Relaxed surfaces of AgCuZnSiS4 (Pna21)

Miller indices refer to the conventional cell with roughly a = 12.9 Å, b = 7.8 Å, c = 6.3 Å. A slab's termination, or an adsorbate's site, needn't be the most stable one. Unless it was free, the lattice is the bulk crystal's, which may come from another functional.

A (100) slab (4 Ag, 4 Cu, 16 S, 4 Si and 4 Zn atoms), relaxed in r2SCAN:
32
Lattice="6.254 0 0 0 7.7229 0 0 0 25.093" pbc="T T F"
S 0.835 7.485 7.101
S 0.832 4.011 7.176
S 4.212 5.816 7.763
Zn 2.954 3.935 7.911
Cu 2.906 7.621 7.876
Si 0.118 5.794 8.097
Ag 0.072 1.829 8.296
S 3.794 1.883 8.513
S 0.597 5.845 10.223
Ag 3.146 5.848 10.162
Si 3.189 1.952 10.576
S 1.055 1.929 10.701
Cu 0.027 0.011 11.426
Zn 0.046 3.907 11.392
S 3.986 0.198 11.493
S 3.943 3.73 11.484
S 0.859 4.059 13.6
S 0.816 7.592 13.609
Zn 3.173 0.046 13.701
Cu 3.154 3.872 13.667
S 4.182 5.79 14.392
Si 0.062 5.813 14.517
Ag 0.019 1.986 14.931
S 3.724 1.984 14.87
S 0.667 5.744 16.58
Ag 3.199 5.69 16.797
Si 3.245 1.933 16.996
Zn 6.081 0.074 17.182
Cu 6.033 3.759 17.217
S 1.085 1.955 17.33
S 3.959 0.149 17.917
S 3.962 3.624 17.992

A (210) slab (12 Ag, 12 Cu, 48 S, 12 Si and 12 Zn atoms), relaxed in r2SCAN:
96
Lattice="6.254 0 0 0 20.0562 0 0 0 28.3002" pbc="T T F"
S 3.621 10.128 7.181
S 3.68 0.143 7.279
Ag 6.065 0.542 7.698
S 0.896 2.775 7.685
Ag 5.908 10.739 7.703
S 0.974 12.793 7.668
Zn 2.99 2.066 8.235
Cu 3.044 12.066 8.166
S 3.878 6.874 8.426
S 3.989 17.005 8.478
Si 3.181 8.868 8.785
S 1.007 8.841 8.873
Si 3.227 18.918 8.936
Zn 6.036 6.969 9.024
S 1.056 18.861 9.012
Cu 6.106 16.984 9.123
S 4.261 13.541 9.312
S 4.215 3.576 9.399
Si 0.151 13.369 9.492
Si 0.086 3.343 9.566
S 0.891 5.267 10.042
S 0.925 15.299 10.035
Cu 3.166 5.503 10.118
Zn 3.254 15.473 10.081
S 3.964 9.574 10.675
Cu 6.252 9.779 10.703
S 3.95 19.691 10.803
Zn 0.046 19.858 10.882
S 0.635 11.98 11.089
Ag 3.172 11.998 11.051
S 0.622 2.063 11.204
Ag 3.147 2.055 11.198
Ag 0.019 16.284 12.21
S 3.747 6.114 12.252
Ag 6.253 6.2 12.267
S 3.761 16.223 12.26
Zn 3.162 8.372 12.491
S 0.823 8.589 12.551
Cu 3.161 18.429 12.578
S 0.881 18.636 12.683
Zn 0.054 12.748 13.196
Cu 0.016 2.738 13.346
S 3.956 12.857 13.379
S 3.982 2.886 13.473
Si 3.194 14.809 13.767
Si 3.186 4.829 13.881
S 1.064 14.712 13.949
S 1.053 4.678 13.999
S 4.18 9.43 14.302
Si 0.059 9.28 14.419
S 4.191 19.453 14.351
Si 0.067 19.356 14.533
S 0.855 11.223 14.827
S 0.829 1.252 14.922
Cu 3.144 11.371 14.955
Zn 3.181 1.361 15.105
S 4.008 15.528 15.617
S 3.95 5.519 15.749
Cu 0.034 15.736 15.723
Zn 0.035 5.736 15.809
Ag 3.126 7.908 16.033
S 0.62 7.995 16.048
S 0.634 17.942 16.04
Ag 3.146 17.88 16.091
S 3.749 12.046 17.096
Ag 0.02 12.054 17.102
Ag 0.045 2.11 17.249
S 3.762 2.128 17.212
Zn 3.173 14.307 17.418
S 0.823 14.473 17.498
Cu 3.125 4.33 17.597
S 0.837 4.535 17.626
Cu 0.039 8.605 18.182
Zn 0.127 18.691 18.219
S 4.018 8.841 18.258
S 4.052 18.866 18.265
Si 3.213 10.766 18.734
Si 3.278 0.74 18.809
S 1.088 10.532 18.902
S 1.134 0.567 18.988
Cu 2.979 17.18 19.177
Zn 2.909 7.14 19.276
S 4.183 15.304 19.288
S 4.134 5.268 19.428
Si 0.1 15.247 19.364
Si 0.054 5.241 19.515
S 0.862 17.16 19.822
S 0.751 7.235 19.875
Cu 6.171 2.042 20.134
Zn 6.117 12.042 20.065
S 4.101 1.315 20.633
Ag 2.781 3.37 20.597
S 4.023 11.333 20.615
Ag 2.938 13.567 20.602
S 0.553 13.965 21.022
S 0.494 3.981 21.119

A (310) slab (12 Ag, 12 Cu, 48 S, 12 Si and 12 Zn atoms), relaxed in r2SCAN with the first 48 atoms held:
96
Lattice="6.254 0 0 0 26.4663 0 0 0 27.3827" pbc="T T F"
Cu 3.131 4.413 10.933
Cu 3.131 17.595 10.905
Ag 6.238 2.216 10.981
S 0.848 4.617 10.991
S 3.975 9.029 10.99
Si 3.17 11.011 10.995
S 3.724 2.175 11.057
S 1.035 10.901 11.133
S 4.162 5.735 12.499
S 0.597 14.545 12.621
Si 0.043 5.677 12.666
S 0.81 7.667 12.656
S 3.937 12.063 12.684
Zn 0.025 12.277 12.716
Ag 3.111 14.502 12.696
Zn 0.025 25.418 12.665
Si 3.17 1.084 12.82
Zn 3.152 7.809 12.821
Ag 6.238 18.725 12.79
Zn 3.152 20.949 12.769
S 0.81 21.164 12.802
S 3.937 25.559 12.829
S 3.724 18.682 12.865
S 1.035 1.025 12.987
S 0.597 4.586 14.429
S 4.162 22.326 14.353
S 3.975 2.143 14.495
Ag 3.111 4.545 14.505
Si 0.043 22.216 14.491
S 0.848 24.198 14.496
Cu 0.004 2.347 14.553
Cu 0.004 15.632 14.581
Cu 3.131 24.355 14.638
Ag 6.238 8.976 14.714
Cu 3.131 11.174 14.666
S 0.848 11.378 14.724
S 3.975 15.79 14.723
Si 3.17 17.771 14.728
S 3.724 8.936 14.79
S 1.035 17.661 14.866
S 4.162 12.496 16.232
Zn 0.025 5.712 16.398
Si 0.043 12.438 16.399
S 0.81 14.428 16.39
S 3.937 18.824 16.417
Zn 0.025 19.038 16.449
S 0.597 21.305 16.354
Ag 3.111 21.262 16.429
S 3.593 21.721 7.229
S 0.943 24.436 7.205
Ag 5.869 22.446 7.639
Cu 3.022 23.818 7.814
S 4.242 25.54 8.529
S 0.841 0.976 8.911
Si 0.149 25.44 8.856
S 0.841 14.526 9.014
Si 3.156 20.801 9.047
S 3.643 11.897 9.103
S 3.848 18.768 9.051
S 0.982 20.803 9.156
Zn 2.974 0.644 9.536
Ag 6.038 12.316 9.49
Zn 2.951 13.965 9.646
Zn 6.012 18.981 9.568
S 4.177 15.618 10.579
Ag 3.166 24.35 10.627
S 0.603 24.333 10.692
Si 0.054 15.453 10.752
S 0.868 17.428 10.82
S 3.936 21.863 10.767
Cu 6.238 22.088 10.776
Cu 6.059 9.14 11.469
Zn 2.94 14.285 15.981
Zn 3.135 1.205 16.48
S 0.772 1.379 16.522
S 3.967 5.907 16.482
Si 3.191 7.903 16.624
S 3.71 25.384 16.632
Ag 0.011 25.372 16.678
S 1.045 7.773 16.771
Cu 6.084 9.422 17.64
Cu 2.915 4.378 17.658
Ag 2.777 10.894 17.784
Cu 6 22.754 17.863
S 4.129 2.564 18.113
Si 0.047 2.526 18.194
S 0.461 11.507 18.215
S 0.791 4.498 18.258
S 4.012 8.845 18.293
S 3.923 22.387 18.524
Si 3.234 24.359 18.494
S 1.079 24.226 18.818
Zn 6.091 25.986 19.543
Ag 2.895 1.085 19.732
S 0.519 1.606 20.069
S 3.999 25.392 20.199

A (100) slab with CO added as an adsorbate (4 Ag, 1 C, 4 Cu, 1 O, 16 S, 4 Si and 4 Zn atoms), relaxed in r2SCAN with the first 16 atoms held:
34
Lattice="6.254 0 0 0 7.7229 0 0 0 25.093" pbc="T T F"
S 0.832 4.011 5.926
S 0.835 7.485 5.851
S 4.212 5.816 6.513
Cu 2.906 7.621 6.626
Zn 2.954 3.935 6.661
Si 0.118 5.794 6.847
Ag 0.072 1.829 7.046
S 3.794 1.883 7.263
Ag 3.146 5.848 8.912
S 0.597 5.845 8.973
Si 3.189 1.952 9.326
S 1.055 1.929 9.451
Zn 0.046 3.907 10.142
Cu 0.027 0.011 10.176
S 3.986 0.198 10.243
S 3.943 3.73 10.234
S 0.824 7.561 12.345
Cu 3.148 3.876 12.413
S 0.854 4.053 12.357
Zn 3.176 0.044 12.453
S 4.176 5.788 13.151
Si 0.056 5.801 13.281
Ag 0.008 1.959 13.609
S 3.734 1.994 13.613
S 0.637 5.779 15.349
Ag 3.177 5.719 15.547
Si 3.252 1.97 15.734
Zn 6.082 0.137 15.869
S 1.076 2.032 15.957
S 3.969 0.19 16.654
S 3.953 3.657 16.749
Cu 6.226 3.91 16.794
C 0.626 4.399 18.438
O 0.982 4.638 19.487

A (100) slab with CO added as an adsorbate (4 Ag, 1 C, 4 Cu, 1 O, 16 S, 4 Si and 4 Zn atoms), relaxed in r2SCAN with the first 16 atoms held:
34
Lattice="6.254 0 0 0 7.7229 0 0 0 25.093" pbc="T T F"
S 0.832 4.011 5.926
S 0.835 7.485 5.851
S 4.212 5.816 6.513
Cu 2.906 7.621 6.626
Zn 2.954 3.935 6.661
Si 0.118 5.794 6.847
Ag 0.072 1.829 7.046
S 3.794 1.883 7.263
Ag 3.146 5.848 8.912
S 0.597 5.845 8.973
Si 3.189 1.952 9.326
S 1.055 1.929 9.451
Zn 0.046 3.907 10.142
Cu 0.027 0.011 10.176
S 3.986 0.198 10.243
S 3.943 3.73 10.234
S 0.861 4.072 12.343
Cu 3.155 3.87 12.418
S 0.818 7.593 12.357
Zn 3.172 0.045 12.451
S 4.181 5.791 13.146
Si 0.062 5.822 13.266
Ag 0.015 1.99 13.639
S 3.728 1.978 13.63
S 0.672 5.702 15.323
Ag 3.21 5.651 15.537
Si 3.251 1.905 15.748
Cu 6.031 3.725 15.947
S 1.083 1.917 16.018
Zn 6.179 7.671 16.289
S 3.937 0.117 16.692
S 3.971 3.59 16.761
C 0.671 7.301 18.362
O 0.996 7.372 19.434

A (100) slab (4 Ag, 4 Cu, 16 S, 4 Si and 4 Zn atoms), relaxed in HSE06+D4 with the first 16 atoms held:
32
Lattice="6.254 0 0 0 7.7229 0 0 0 25.093" pbc="T T F"
S 0.832 4.011 5.926
S 0.835 7.485 5.851
S 4.212 5.816 6.513
Cu 2.906 7.621 6.626
Zn 2.954 3.935 6.661
Si 0.118 5.794 6.847
Ag 0.072 1.829 7.046
S 3.794 1.883 7.263
Ag 3.146 5.848 8.912
S 0.597 5.845 8.973
Si 3.189 1.952 9.326
S 1.055 1.929 9.451
Zn 0.046 3.907 10.142
Cu 0.027 0.011 10.176
S 3.986 0.198 10.243
S 3.943 3.73 10.234
S 0.85 4.068 12.339
Zn 3.174 0.04 12.439
Cu 3.15 3.876 12.414
S 0.823 7.586 12.356
S 4.201 5.798 13.113
Si 0.067 5.817 13.243
Ag 0.019 1.987 13.61
S 3.737 1.972 13.59
S 0.669 5.751 15.289
Ag 3.189 5.684 15.483
Si 3.233 1.926 15.689
Zn 6.071 0.069 15.901
Cu 6.021 3.765 15.934
S 1.084 1.946 15.999
S 3.936 0.147 16.605
S 3.928 3.614 16.685

A (100) slab with CO added as an adsorbate (4 Ag, 1 C, 4 Cu, 1 O, 16 S, 4 Si and 4 Zn atoms), relaxed in HSE06+D4 with the first 16 atoms held:
34
Lattice="6.254 0 0 0 7.7229 0 0 0 25.093" pbc="T T F"
S 0.832 4.011 5.926
S 0.835 7.485 5.851
S 4.212 5.816 6.513
Cu 2.906 7.621 6.626
Zn 2.954 3.935 6.661
Si 0.118 5.794 6.847
Ag 0.072 1.829 7.046
S 3.794 1.883 7.263
Ag 3.146 5.848 8.912
S 0.597 5.845 8.973
Si 3.189 1.952 9.326
S 1.055 1.929 9.451
Zn 0.046 3.907 10.142
Cu 0.027 0.011 10.176
S 3.986 0.198 10.243
S 3.943 3.73 10.234
S 0.851 4.064 12.338
S 0.83 7.562 12.348
Zn 3.174 0.039 12.439
Cu 3.149 3.875 12.413
S 4.198 5.796 13.117
Si 0.064 5.803 13.254
Ag 0.005 1.984 13.546
S 3.747 1.976 13.588
S 0.646 5.763 15.303
Ag 3.177 5.69 15.473
Si 3.247 1.943 15.682
Zn 6.092 0.109 15.854
S 1.083 2.003 15.878
S 3.958 0.166 16.596
S 3.927 3.629 16.696
Cu 6.208 3.88 16.708
C 0.696 4.402 18.351
O 1.125 4.676 19.353
